Relaxed point defects in Zr2O (P312)

Each is one defect in a periodic cell, named by the atoms that it adds and removes. Nearby atoms may have rearranged, and its site needn't be the most stable one. Unless it was free, the lattice is the bulk crystal's, which may come from another functional.

One interstitial O atom (O19Zr36), relaxed in r2SCAN with the lattice free:
55
Lattice="8.4666 4.8882 0 -16.9332 0 0 -28.222 0 10.4507" pbc="T T T"
Zr -15.991 1.647 1.303
Zr -10.406 1.623 1.327
Zr -13.149 3.25 1.303
Zr -7.495 3.314 1.327
Zr 0.98 4.836 1.327
Zr -4.714 4.876 1.303
Zr -4.749 1.64 1.358
Zr -1.842 3.294 1.358
Zr -10.33 4.838 1.358
O -14.107 1.628 2.523
O -11.311 3.218 2.679
O -16.882 3.255 2.679
O -5.661 3.3 2.679
Zr -20.699 0.006 3.889
Zr -15.055 0.014 3.927
Zr -23.519 1.65 3.913
Zr -17.873 1.618 3.889
Zr -12.235 1.614 3.927
Zr -9.419 3.243 3.913
Zr -20.682 3.26 3.889
Zr -15.031 3.257 3.927
Zr -17.849 4.88 3.913
O -28.215 0.005 5.219
O -25.396 1.628 5.229
O -19.751 1.628 5.21
O -14.114 4.887 5.219
O -8.458 4.881 5.219
O -14.107 1.628 5.27
Zr -24.458 0.003 6.539
Zr -18.812 0.003 6.534
Zr -27.273 1.629 6.539
Zr -21.628 1.628 6.534
Zr -15.991 1.635 6.541
Zr -24.457 3.253 6.539
Zr -18.813 3.254 6.534
Zr -13.159 3.256 6.541
Zr -21.637 4.882 6.541
O -22.578 3.243 7.754
O -28.203 3.261 7.754
O -16.94 3.269 7.754
Zr -34.753 1.63 9.095
Zr -29.112 1.633 9.075
Zr -23.45 1.63 9.117
Zr -32.008 3.295 9.075
Zr -26.371 3.312 9.117
Zr -20.719 3.3 9.095
Zr -29.182 4.843 9.095
Zr -23.533 4.844 9.075
Zr -17.9 4.83 9.117
O -33.818 0.02 10.449
O -28.258 0.026 10.449
O -33.821 3.232 10.441
O -28.261 3.235 10.441
O -22.572 3.306 10.441
O -31.044 4.839 10.449
